Relaxed surfaces of RuB2 (Pmmn)

Miller indices refer to the conventional cell with roughly a = 4.6 Å, b = 2.9 Å, c = 4.0 Å. A slab's termination, or an adsorbate's site, needn't be the most stable one. Unless it was free, the lattice is the bulk crystal's, which may come from another functional.

A (110) slab (16 B and 8 Ru atoms), relaxed in r2SCAN:
24
Lattice="4.0389 0 0 0 5.4566 0 0 0 22.6953" pbc="T T F"
B 1.441 2.582 7.355
B 2.598 5.31 7.355
Ru 0.617 0.676 7.756
Ru 3.422 3.404 7.756
B 2.597 1.45 8.025
B 1.442 4.179 8.025
B 1.466 1.069 9.643
B 2.573 3.797 9.643
Ru 3.428 1.834 10.149
Ru 0.611 4.563 10.149
B 1.473 2.616 10.605
B 2.566 5.345 10.605
B 2.566 2.268 12.091
B 1.473 4.996 12.091
Ru 3.428 0.321 12.546
Ru 0.611 3.05 12.546
B 1.466 1.087 13.052
B 2.573 3.815 13.052
B 2.597 0.705 14.67
B 1.442 3.434 14.67
Ru 0.617 1.48 14.939
Ru 3.422 4.208 14.939
B 2.598 2.302 15.341
B 1.441 5.03 15.341

A (110) slab with H2O added as an adsorbate (32 B, 2 H, 1 O and 16 Ru atoms), relaxed in r2SCAN with the first 24 atoms held:
51
Lattice="4.0389 5.4566 0 -4.0389 5.4566 0 0 0 22.6953" pbc="T T F"
B 1.441 2.582 6.105
B -1.441 5.31 6.105
B 2.598 5.31 6.105
B 1.441 8.038 6.105
Ru -0.617 3.404 6.506
Ru -3.422 6.133 6.506
Ru 0.617 6.133 6.506
Ru -0.617 8.861 6.506
B -2.597 4.179 6.775
B 1.442 4.179 6.775
B -1.442 6.907 6.775
B 2.597 6.907 6.775
B -1.466 3.797 8.393
B 2.573 3.797 8.393
B -2.573 6.526 8.393
B 1.466 6.526 8.393
Ru -0.611 1.834 8.899
Ru 0.611 4.563 8.899
Ru -0.611 7.291 8.899
Ru 0.611 10.019 8.899
B 1.473 2.616 9.355
B -1.473 5.345 9.355
B 2.566 5.345 9.355
B 1.473 8.073 9.355
B -1.468 2.267 10.846
B -2.559 4.986 10.838
B 1.476 4.992 10.84
B -1.469 7.728 10.841
Ru 0.612 3.051 11.295
Ru -0.607 5.778 11.285
Ru 3.437 5.769 11.296
Ru 0.618 8.502 11.309
B -1.467 3.804 11.826
B 2.575 3.812 11.812
B -2.57 6.546 11.782
B 1.476 6.541 11.807
B 1.434 3.435 13.434
B -1.459 6.162 13.38
B 2.589 6.184 13.373
B 1.47 8.856 13.461
Ru 0.612 1.468 13.656
Ru -0.61 4.236 13.686
Ru 0.571 6.897 13.672
Ru -0.619 9.669 13.707
B -2.608 5.031 14.088
B 1.44 5.043 14.12
B -1.465 7.754 14.102
B -1.475 2.266 14.306
O -1.503 2.097 15.923
H 1.926 6.801 16.077
H -0.602 1.824 16.18

A (110) slab with H2O added as an adsorbate (32 B, 2 H, 1 O and 16 Ru atoms), relaxed in r2SCAN with the first 24 atoms held:
51
Lattice="4.0389 5.4566 0 -4.0389 5.4566 0 0 0 22.6953" pbc="T T F"
B 1.441 2.582 6.105
B -1.441 5.31 6.105
B 2.598 5.31 6.105
B 1.441 8.038 6.105
Ru -0.617 3.404 6.506
Ru -3.422 6.133 6.506
Ru 0.617 6.133 6.506
Ru -0.617 8.861 6.506
B -2.597 4.179 6.775
B 1.442 4.179 6.775
B -1.442 6.907 6.775
B 2.597 6.907 6.775
B -1.466 3.797 8.393
B 2.573 3.797 8.393
B -2.573 6.526 8.393
B 1.466 6.526 8.393
Ru -0.611 1.834 8.899
Ru 0.611 4.563 8.899
Ru -0.611 7.291 8.899
Ru 0.611 10.019 8.899
B 1.473 2.616 9.355
B -1.473 5.345 9.355
B 2.566 5.345 9.355
B 1.473 8.073 9.355
B -1.476 2.265 10.832
B -2.566 5.002 10.845
B 1.468 5.002 10.84
B -1.471 7.721 10.839
Ru 0.612 3.031 11.311
Ru -0.613 5.793 11.283
Ru 3.425 5.789 11.307
Ru 0.605 8.506 11.289
B -1.461 3.821 11.784
B 2.569 3.822 11.78
B -2.566 6.541 11.823
B 1.46 6.543 11.802
B 1.452 3.458 13.395
B -1.43 6.177 13.44
B 2.613 6.164 13.423
B 1.453 8.898 13.379
Ru -0.605 4.208 13.67
Ru 0.644 6.94 13.702
Ru -0.598 9.656 13.655
Ru 0.627 1.533 13.767
B -2.571 5.019 14.037
B -1.438 2.323 14.066
B 1.479 5.034 14.11
B -1.377 7.791 14.055
O 0.45 1.49 16.148
H -0.18 0.768 16.278
H -0.049 2.302 16.319

A (110) slab with NH3 added as an adsorbate (32 B, 3 H, 1 N and 16 Ru atoms), relaxed in r2SCAN with the first 24 atoms held:
52
Lattice="4.0389 5.4566 0 -4.0389 5.4566 0 0 0 22.6953" pbc="T T F"
B 1.441 2.582 6.105
B -1.441 5.31 6.105
B 2.598 5.31 6.105
B 1.441 8.038 6.105
Ru -0.617 3.404 6.506
Ru -3.422 6.133 6.506
Ru 0.617 6.133 6.506
Ru -0.617 8.861 6.506
B -2.597 4.179 6.775
B 1.442 4.179 6.775
B -1.442 6.907 6.775
B 2.597 6.907 6.775
B -1.466 3.797 8.393
B 2.573 3.797 8.393
B -2.573 6.526 8.393
B 1.466 6.526 8.393
Ru -0.611 1.834 8.899
Ru 0.611 4.563 8.899
Ru -0.611 7.291 8.899
Ru 0.611 10.019 8.899
B 1.473 2.616 9.355
B -1.473 5.345 9.355
B 2.566 5.345 9.355
B 1.473 8.073 9.355
B -1.468 2.271 10.84
B -2.563 4.99 10.843
B 1.481 4.988 10.836
B -1.467 7.721 10.845
Ru 0.619 3.045 11.31
Ru -0.6 5.767 11.294
Ru 3.434 5.781 11.281
Ru 0.613 8.505 11.295
B -1.463 3.813 11.813
B 2.574 3.803 11.821
B -2.557 6.539 11.813
B 1.467 6.546 11.784
B 1.484 3.393 13.431
B -1.444 6.189 13.399
B 2.582 6.163 13.368
B 1.44 8.889 13.442
Ru 0.567 1.438 13.666
Ru -0.608 4.207 13.709
Ru 0.624 6.919 13.659
Ru -0.601 9.701 13.673
B -1.462 2.296 14.109
B -2.597 5.041 14.117
B 1.447 5.022 14.093
B -1.474 7.726 14.331
N -1.529 7.664 15.939
H -1.728 6.705 16.232
H 1.756 2.811 16.269
H -0.647 7.97 16.346
